Relaxed structures: CdZn2PBr3

In CdZn2PBr3, every Cd atom was replaced by Mg or Ca. Each began in the structure of CdZn2PBr3, and the atoms and the lattice relaxed within its symmetry.

CdZn2PBr3 (Pm), relaxed in r2SCAN (our DFT code):
{"group": "Pm", "cell": {"a": 6.902, "b": 4.069, "c": 6.93, "beta": 90.16}, "sites": [["Br", "1a", 0.1788, 0, 0.6614], ["Br", "1b", 0.1815, 0.5, 0.193], ["Br", "1b", 0.6439, 0.5, 0.5314], ["Cd", "1a", 0.0009, 0, 0.9984], ["P", "1a", 0.6454, 0, 0.0349], ["Zn", "1a", 0.5233, 0, 0.729], ["Zn", "1b", 0.5575, 0.5, 0.1593]]}

CdZn2PBr3 (Pm), relaxed in PBEsol (our DFT code):
{"group": "Pm", "cell": {"a": 6.84, "b": 4.041, "c": 6.865, "beta": 90.17}, "sites": [["Br", "1a", 0.1773, 0, 0.6586], ["Br", "1b", 0.1815, 0.5, 0.1945], ["Br", "1b", 0.6439, 0.5, 0.5312], ["Cd", "1a", 0.0029, 0, 0.9977], ["P", "1a", 0.6465, 0, 0.0356], ["Zn", "1a", 0.5226, 0, 0.7283], ["Zn", "1b", 0.5566, 0.5, 0.1613]]}

CdZn2PBr3 (Pm), relaxed in WC (GPAW):
{"group": "Pm", "cell": {"a": 6.85, "b": 4.041, "c": 6.869, "beta": 90.2}, "sites": [["Br", "1a", 0.1773, 0, 0.6587], ["Br", "1b", 0.182, 0.5, 0.1938], ["Br", "1b", 0.6429, 0.5, 0.5313], ["Cd", "1a", 0.0028, 0, 0.9973], ["P", "1a", 0.647, 0, 0.0359], ["Zn", "1a", 0.5225, 0, 0.729], ["Zn", "1b", 0.5568, 0.5, 0.1613]]}

CdZn2PBr3 (Pm), relaxed in optPBE-vdW (VASP):
{"group": "Pm", "cell": {"a": 6.951, "b": 4.128, "c": 7.006, "beta": 90.13}, "sites": [["Br", "1a", 0.1768, 0, 0.3444], ["Br", "1b", 0.1768, 0.5, 0.8017], ["Br", "1b", 0.6552, 0.5, 0.4682], ["Cd", "1a", 0.9999, 0, 0.0033], ["P", "1a", 0.6426, 0, 0.9645], ["Zn", "1a", 0.5231, 0, 0.2713], ["Zn", "1b", 0.5569, 0.5, 0.8393]]}

CdZn2PBr3 (Pm), relaxed in r2SCAN+rVV10 (our DFT code):
{"group": "Pm", "cell": {"a": 6.806, "b": 4.045, "c": 6.861, "beta": 90.03}, "sites": [["Br", "1a", 0.1766, 0, 0.3448], ["Br", "1b", 0.1775, 0.5, 0.8009], ["Br", "1b", 0.6531, 0.5, 0.4686], ["Cd", "1a", 0.0019, 0, 0.0024], ["P", "1a", 0.6427, 0, 0.9645], ["Zn", "1a", 0.5242, 0, 0.2737], ["Zn", "1b", 0.5553, 0.5, 0.8378]]}

CdZn2PBr3 (Pm), relaxed in HSE06 (our DFT code):
{"group": "Pm", "cell": {"a": 6.971, "b": 4.104, "c": 7.006, "beta": 90.2}, "sites": [["Br", "1a", 0.1797, 0, 0.6672], ["Br", "1b", 0.1825, 0.5, 0.1878], ["Br", "1b", 0.6365, 0.5, 0.5311], ["Cd", "1a", 0.0019, 0, 0.9997], ["P", "1a", 0.6485, 0, 0.0338], ["Zn", "1a", 0.5231, 0, 0.7298], ["Zn", "1b", 0.5591, 0.5, 0.1579]]}

MgZn2PBr3 (Pm), relaxed in r2SCAN (our DFT code):
{"group": "Pm", "cell": {"a": 6.766, "b": 4.054, "c": 6.941, "beta": 90.15}, "sites": [["Br", "1a", 0.1666, 0, 0.3281], ["Br", "1b", 0.1635, 0.5, 0.811], ["Br", "1b", 0.6352, 0.5, 0.4728], ["Mg", "1a", 0.0211, 0, 0.9953], ["P", "1a", 0.6552, 0, 0.9689], ["Zn", "1a", 0.5241, 0, 0.2698], ["Zn", "1b", 0.5656, 0.5, 0.8469]]}

MgZn2PBr3 (Pm), relaxed in PBEsol (our DFT code):
{"group": "Pm", "cell": {"a": 6.709, "b": 4.031, "c": 6.881, "beta": 90.09}, "sites": [["Br", "1a", 0.1662, 0, 0.3334], ["Br", "1b", 0.1655, 0.5, 0.8074], ["Br", "1b", 0.637, 0.5, 0.4723], ["Mg", "1a", 0.0225, 0, 0.997], ["P", "1a", 0.6546, 0, 0.9674], ["Zn", "1a", 0.5236, 0, 0.2705], ["Zn", "1b", 0.562, 0.5, 0.8446]]}

MgZn2PBr3 (Pm), relaxed in optPBE-vdW (VASP):
{"group": "Pm", "cell": {"a": 6.823, "b": 4.104, "c": 7.017, "beta": 90.34}, "sites": [["Br", "1a", 0.1631, 0, 0.3304], ["Br", "1b", 0.1572, 0.5, 0.81], ["Br", "1b", 0.6438, 0.5, 0.4721], ["Mg", "1a", 0.0209, 0, 0.9966], ["P", "1a", 0.6561, 0, 0.9685], ["Zn", "1a", 0.5238, 0, 0.2688], ["Zn", "1b", 0.5664, 0.5, 0.8462]]}

MgZn2PBr3 (Pm), relaxed in r2SCAN+rVV10 (our DFT code):
{"group": "Pm", "cell": {"a": 6.67, "b": 4.034, "c": 6.877, "beta": 90.28}, "sites": [["Br", "1a", 0.164, 0, 0.3335], ["Br", "1b", 0.1609, 0.5, 0.8048], ["Br", "1b", 0.6433, 0.5, 0.4731], ["Mg", "1a", 0.0226, 0, 0.9954], ["P", "1a", 0.6531, 0, 0.9683], ["Zn", "1a", 0.5252, 0, 0.2725], ["Zn", "1b", 0.5621, 0.5, 0.845]]}

MgZn2PBr3 (Pm), relaxed in HSE06 (our DFT code):
{"group": "Pm", "cell": {"a": 6.839, "b": 4.082, "c": 7.015, "beta": 90.0}, "sites": [["Br", "1a", 0.1679, 0, 0.6768], ["Br", "1b", 0.1646, 0.5, 0.1825], ["Br", "1b", 0.6288, 0.5, 0.528], ["Mg", "1a", 0.0201, 0, 0.0041], ["P", "1a", 0.6578, 0, 0.0307], ["Zn", "1a", 0.5233, 0, 0.7316], ["Zn", "1b", 0.5687, 0.5, 0.1536]]}

CaZn2PBr3 (Pm), relaxed in PBEsol (our DFT code):
{"group": "Pm", "cell": {"a": 6.167, "b": 4.152, "c": 7.239, "beta": 90.31}, "sites": [["Br", "1a", 0.1463, 0, 0.6395], ["Br", "1b", 0.1395, 0.5, 0.253], ["Br", "1b", 0.6463, 0.5, 0.5242], ["Ca", "1a", 0.0945, 0, 0.0099], ["P", "1a", 0.6227, 0, 0.0215], ["Zn", "1a", 0.5334, 0, 0.7126], ["Zn", "1b", 0.5486, 0.5, 0.1466]]}

CaZn2PBr3 (Pm), relaxed in WC (GPAW):
{"group": "Pm", "cell": {"a": 6.175, "b": 4.153, "c": 7.237, "beta": 90.33}, "sites": [["Br", "1a", 0.1466, 0, 0.6385], ["Br", "1b", 0.1398, 0.5, 0.2535], ["Br", "1b", 0.6469, 0.5, 0.5239], ["Ca", "1a", 0.0934, 0, 0.0096], ["P", "1a", 0.6228, 0, 0.0217], ["Zn", "1a", 0.5333, 0, 0.7128], ["Zn", "1b", 0.5485, 0.5, 0.1473]]}

CaZn2PBr3 (Pm), relaxed in optPBE-vdW (VASP) (doubtful: it relaxed to a cell whose proportions differ from the given one's by over 8%):
{"group": "Pm", "cell": {"a": 6.978, "b": 4.208, "c": 7.165, "beta": 90.47}, "sites": [["Br", "1a", 0.178, 0, 0.3535], ["Br", "1b", 0.1599, 0.5, 0.7713], ["Br", "1b", 0.6453, 0.5, 0.4731], ["Ca", "1a", 0.0362, 0, 0.9938], ["P", "1a", 0.6341, 0, 0.9708], ["Zn", "1a", 0.5271, 0, 0.2751], ["Zn", "1b", 0.5507, 0.5, 0.8551]]}

CaZn2PBr3 (Pm), relaxed in r2SCAN+rVV10 (our DFT code):
{"group": "Pm", "cell": {"a": 6.197, "b": 4.157, "c": 7.278, "beta": 90.38}, "sites": [["Br", "1a", 0.1472, 0, 0.6404], ["Br", "1b", 0.1407, 0.5, 0.2524], ["Br", "1b", 0.6472, 0.5, 0.5252], ["Ca", "1a", 0.0907, 0, 0.0099], ["P", "1a", 0.6206, 0, 0.0208], ["Zn", "1a", 0.5342, 0, 0.7126], ["Zn", "1b", 0.5506, 0.5, 0.1459]]}

MgZn2PBr3 (Pm), held on the lattice of CdZn2PBr3, relaxed in r2SCAN (our DFT code):
{"group": "Pm", "cell": {"a": 6.901, "b": 4.069, "c": 6.931, "beta": 90.1}, "sites": [["Br", "1a", 0.1698, 0, 0.6737], ["Br", "1b", 0.1665, 0.5, 0.1826], ["Br", "1b", 0.6282, 0.5, 0.529], ["Mg", "1a", 0.0188, 0, 0.004], ["P", "1a", 0.6578, 0, 0.0317], ["Zn", "1a", 0.5206, 0, 0.7331], ["Zn", "1b", 0.5696, 0.5, 0.1531]]}

MgZn2PBr3 (Pm), held on the lattice of CdZn2PBr3, relaxed in PBEsol (our DFT code):
{"group": "Pm", "cell": {"a": 6.84, "b": 4.041, "c": 6.865, "beta": 90.17}, "sites": [["Br", "1a", 0.1694, 0, 0.6686], ["Br", "1b", 0.1699, 0.5, 0.1862], ["Br", "1b", 0.63, 0.5, 0.5293], ["Mg", "1a", 0.0199, 0, 0.0024], ["P", "1a", 0.6572, 0, 0.0334], ["Zn", "1a", 0.5202, 0, 0.7322], ["Zn", "1b", 0.5647, 0.5, 0.1552]]}

MgZn2PBr3 (Pm), held on the lattice of CdZn2PBr3, relaxed in optPBE-vdW (VASP):
{"group": "Pm", "cell": {"a": 6.951, "b": 4.128, "c": 7.006, "beta": 90.21}, "sites": [["Br", "1a", 0.1659, 0, 0.3299], ["Br", "1b", 0.1588, 0.5, 0.8169], ["Br", "1b", 0.6379, 0.5, 0.4695], ["Mg", "1a", 0.0184, 0, 0.9978], ["P", "1a", 0.6582, 0, 0.9678], ["Zn", "1a", 0.5198, 0, 0.2657], ["Zn", "1b", 0.5723, 0.5, 0.8451]]}

MgZn2PBr3 (Pm), held on the lattice of CdZn2PBr3, relaxed in r2SCAN+rVV10 (our DFT code):
{"group": "Pm", "cell": {"a": 6.807, "b": 4.046, "c": 6.861, "beta": 90.0}, "sites": [["Br", "1a", 0.1672, 0, 0.332], ["Br", "1b", 0.1652, 0.5, 0.8113], ["Br", "1b", 0.6368, 0.5, 0.4711], ["Mg", "1a", 0.0197, 0, 0.9962], ["P", "1a", 0.6558, 0, 0.9674], ["Zn", "1a", 0.5215, 0, 0.2696], ["Zn", "1b", 0.5651, 0.5, 0.8451]]}

MgZn2PBr3 (Pm), held on the lattice of CdZn2PBr3, relaxed in HSE06 (our DFT code):
{"group": "Pm", "cell": {"a": 6.971, "b": 4.104, "c": 7.007, "beta": 90.19}, "sites": [["Br", "1a", 0.171, 0, 0.6784], ["Br", "1b", 0.1663, 0.5, 0.1759], ["Br", "1b", 0.6219, 0.5, 0.5299], ["Mg", "1a", 0.0181, 0, 0.0035], ["P", "1a", 0.6603, 0, 0.0312], ["Zn", "1a", 0.5198, 0, 0.7345], ["Zn", "1b", 0.5739, 0.5, 0.1539]]}
